Relaxed surfaces of La2NiCu2 (C2/m)

Miller indices refer to the conventional cell with roughly a = 10.7 Å, b = 4.0 Å, c = 11.5 Å, beta = 117.8°. A slab's termination, or an adsorbate's site, needn't be the most stable one. Unless it was free, the lattice is the bulk crystal's, which may come from another functional.

A (20-1) slab (8 Cu, 8 La and 4 Ni atoms), relaxed in RPBE:
20
Lattice="4.0916 0 0 2.0458 10.3139 0 0 0 24.7516" pbc="T T F"
Cu 2.046 4.267 7.881
La 2.046 1.177 8.107
La 4.092 6.584 8.432
Ni 4.092 3.179 8.745
Cu 2.046 9.146 8.983
Cu 4.092 1.167 10.321
Ni 2.046 7.011 10.392
La 2.046 3.776 10.879
La 4.092 9.065 11.23
Cu 4.092 6.006 11.454
Cu 4.092 4.289 13.298
La 4.092 1.23 13.521
La 2.046 6.519 13.873
Ni 2.046 3.284 14.36
Cu 4.092 9.127 14.431
Cu 2.046 1.148 15.769
Ni 4.092 7.115 16.007
La 4.092 3.71 16.319
La 2.046 9.118 16.645
Cu 2.046 6.028 16.871

A (20-1) slab with N added as an adsorbate (16 Cu, 16 La, 1 N and 8 Ni atoms), relaxed in RPBE with the first 22 atoms held:
41
Lattice="8.1832 0 0 2.0458 10.3139 0 0 0 24.7516" pbc="T T F"
Cu 2.046 4.267 6.631
Cu 6.137 4.267 6.631
La 2.046 1.177 6.857
La 6.137 1.177 6.857
La 4.092 6.584 7.182
La 8.183 6.584 7.182
Ni 4.092 3.179 7.495
Ni 8.183 3.179 7.495
Cu 2.046 9.146 7.733
Cu 6.137 9.146 7.733
Cu 4.092 1.167 9.071
Cu 8.183 1.167 9.071
Ni 2.046 7.011 9.142
Ni 6.137 7.011 9.142
La 2.046 3.776 9.629
La 6.137 3.776 9.629
La 4.092 9.065 9.98
La 8.183 9.065 9.98
Cu 4.092 6.006 10.204
Cu 8.183 6.006 10.204
Cu 4.092 4.289 12.048
Cu 8.183 4.289 12.048
La 8.186 1.226 12.308
La 4.097 1.194 12.38
La 2.047 6.512 12.642
La 6.136 6.55 12.666
Ni 2.014 3.299 13.055
Ni 6.168 3.317 13.065
Cu 4.08 9.101 13.177
Cu 8.202 9.103 13.183
Cu 2.015 1.169 14.539
Cu 6.176 1.174 14.54
Ni 4.054 7.121 14.744
Ni 8.223 7.087 14.731
N 4.095 1.17 14.934
La 8.186 3.732 15.035
La 4.1 3.494 15.173
La 2.051 9.141 15.365
La 6.138 9.33 15.548
Cu 6.129 6.077 15.627
Cu 2.06 6.021 15.665

A (20-1) slab with N added as an adsorbate (16 Cu, 16 La, 1 N and 8 Ni atoms), relaxed in RPBE with the first 22 atoms held:
41
Lattice="8.1832 0 0 2.0458 10.3139 0 0 0 24.7516" pbc="T T F"
Cu 2.046 4.267 6.631
Cu 6.137 4.267 6.631
La 2.046 1.177 6.857
La 6.137 1.177 6.857
La 4.092 6.584 7.182
La 8.183 6.584 7.182
Ni 4.092 3.179 7.495
Ni 8.183 3.179 7.495
Cu 2.046 9.146 7.733
Cu 6.137 9.146 7.733
Cu 4.092 1.167 9.071
Cu 8.183 1.167 9.071
Ni 2.046 7.011 9.142
Ni 6.137 7.011 9.142
La 2.046 3.776 9.629
La 6.137 3.776 9.629
La 4.092 9.065 9.98
La 8.183 9.065 9.98
Cu 4.092 6.006 10.204
Cu 8.183 6.006 10.204
Cu 4.092 4.289 12.048
Cu 8.183 4.289 12.048
La 4.068 1.226 12.285
La 8.209 1.222 12.29
La 2.034 6.541 12.637
La 6.147 6.556 12.64
Ni 2.043 3.19 13.123
Ni 6.14 3.247 13.055
Cu 4.088 9.01 13.131
Cu 8.186 9.146 13.295
Cu 6.141 1.166 14.511
Ni 4.089 6.942 14.645
Cu 2.042 1.314 14.718
Ni 8.185 7.007 14.663
La 8.164 3.784 15.045
La 4.112 3.765 15.051
Cu 2.039 6.021 15.629
Cu 6.144 6.048 15.643
La 2.181 9.194 15.679
La 6.003 9.209 15.666
N 4.088 10.227 16.02

A (20-1) slab (12 Cu, 12 La and 6 Ni atoms), relaxed in r2SCAN:
30
Lattice="4.0147 0 0 2.0073 10.1639 0 0 0 29.9462" pbc="T T F"
Cu 2.007 4.271 7.967
La 2.007 1.221 8.064
La 4.015 6.574 8.383
Ni 4.015 3.186 8.743
Cu 2.007 9.066 8.995
Cu 4.015 1.179 10.235
Ni 2.007 6.936 10.339
La 2.007 3.73 10.868
La 4.015 8.986 11.167
Cu 4.015 5.946 11.367
Cu 4.015 4.278 13.201
La 4.015 1.245 13.414
La 2.007 6.523 13.705
Ni 2.007 3.211 14.134
Cu 4.015 9.043 14.318
Cu 2.007 1.18 15.629
Ni 4.015 7.012 15.812
La 4.015 3.7 16.241
La 2.007 8.978 16.532
Cu 2.007 5.945 16.745
Cu 2.007 4.277 18.579
La 2.007 1.237 18.779
La 4.015 6.493 19.078
Ni 4.015 3.287 19.607
Cu 2.007 9.044 19.712
Cu 4.015 1.157 20.951
Ni 2.007 7.037 21.204
La 2.007 3.649 21.563
La 4.015 9.002 21.883
Cu 4.015 5.951 21.98

A (001) slab (8 Cu, 8 La and 4 Ni atoms), relaxed in r2SCAN:
20
Lattice="4.0147 0 0 2.0073 5.3678 0 0 0 33.6469" pbc="T T F"
La 4.015 1.543 7.838
Cu 4.015 4.619 8.1
Ni 2.007 1.024 9.729
La 2.007 4.117 10.359
Cu 4.015 1.85 10.829
Cu 4.015 3.561 12.608
La 2.007 1.249 13.14
Ni 2.007 4.509 13.654
La 4.015 3.799 15.638
Cu 4.015 0.646 15.653
La 2.007 1.513 18.009
Cu 2.007 4.666 17.993
Ni 4.015 0.803 19.993
La 4.015 4.063 20.507
Cu 2.007 1.751 21.039
Cu 2.007 3.462 22.818
La 4.015 1.195 23.288
Ni 4.015 4.288 23.918
Cu 2.007 0.693 25.547
La 2.007 3.769 25.809

A (11-3) slab (16 Cu, 16 La and 8 Ni atoms), relaxed in r2SCAN:
40
Lattice="5.7308 0 0 2.1892 13.8382 0 0 0 25.0568" pbc="T T F"
La 1.308 1.339 8.033
Ni 5.881 3.668 8.088
Cu 1.868 7.767 8.128
Cu 3.491 11.874 8.337
La 3.115 4.841 8.363
La 4.719 8.874 8.457
Cu 5.985 6.026 8.571
Cu 4.277 1.952 8.915
La 6.401 12.604 8.851
Ni 2.154 9.97 9.052
Ni 4.338 6.384 10.374
Cu 5.697 0.561 10.707
Cu 6.183 10.32 10.742
La 5.806 3.817 10.75
La 1.695 7.489 10.996
La 3.361 11.473 11.256
Cu 4.515 8.628 11.407
Cu 3.035 4.506 11.514
La 2.918 1.298 11.599
Ni 6.405 12.586 11.679
Ni 3.028 8.908 13.377
Cu 4.208 3.15 13.543
La 4.325 6.357 13.458
Cu 4.917 12.866 13.65
La 6.071 10.02 13.801
La 5.548 0.167 14.06
La 1.437 3.838 14.306
Cu 3.249 11.174 14.315
Cu 1.546 7.095 14.35
Ni 2.906 1.271 14.683
Ni 7.278 11.524 16.005
Cu 2.966 5.704 16.142
La 3.031 8.889 16.206
Cu 1.258 1.63 16.486
La 4.713 12.62 16.6
La 4.128 2.814 16.694
Cu 5.941 9.619 16.719
Cu 7.564 13.727 16.929
Ni 1.362 3.988 16.969
La 5.936 6.317 17.024

A (10-1) slab (12 Cu, 12 La and 6 Ni atoms), relaxed in r2SCAN with the first 10 atoms held:
30
Lattice="4.0147 0 0 0 11.4812 0 0 0 29.104" pbc="T T F"
Cu 2.007 5.769 12.572
La 0 8.266 12.888
Ni 2.007 3.276 12.96
Cu 0 1.914 13.298
Cu 0 11.063 14.097
Ni 2.007 9.701 14.435
La 0 4.711 14.507
Cu 2.007 7.208 14.823
La 2.007 1.339 15.615
La 0 9.14 16.532
Cu 0 8.304 8.091
La 2.007 10.818 8.165
Ni 0 5.878 8.444
Cu 2.007 4.426 8.493
Cu 2.007 2.1 9.198
Ni 0 0.706 9.619
La 2.007 7.092 9.843
Cu 0 9.76 10.111
La 0 3.815 10.748
La 2.007 0.193 11.763
Cu 0 3.243 17.331
La 2.007 5.755 17.549
Ni 0 0.78 17.867
Cu 2.007 10.909 18.145
Cu 2.007 8.522 18.886
La 2.007 2.275 19.305
Ni 0 7.206 19.339
Cu 0 4.692 19.461
La 0 10.133 20.174
La 2.007 6.356 21.019
